Relaxed crystal structures

HgZn2Te3 (Imm2), relaxed in r2SCAN+rVV10:
{"group": "Imm2", "cell": {"a": 4.394, "b": 13.2, "c": 6.238}, "sites": [["Hg", "2a", 0, 0, 0], ["Zn", "4d", 0, 0.3309, 0.0042], ["Te", "2b", 0, 0.5, 0.7813], ["Te", "4d", 0, 0.1749, 0.7406]]}
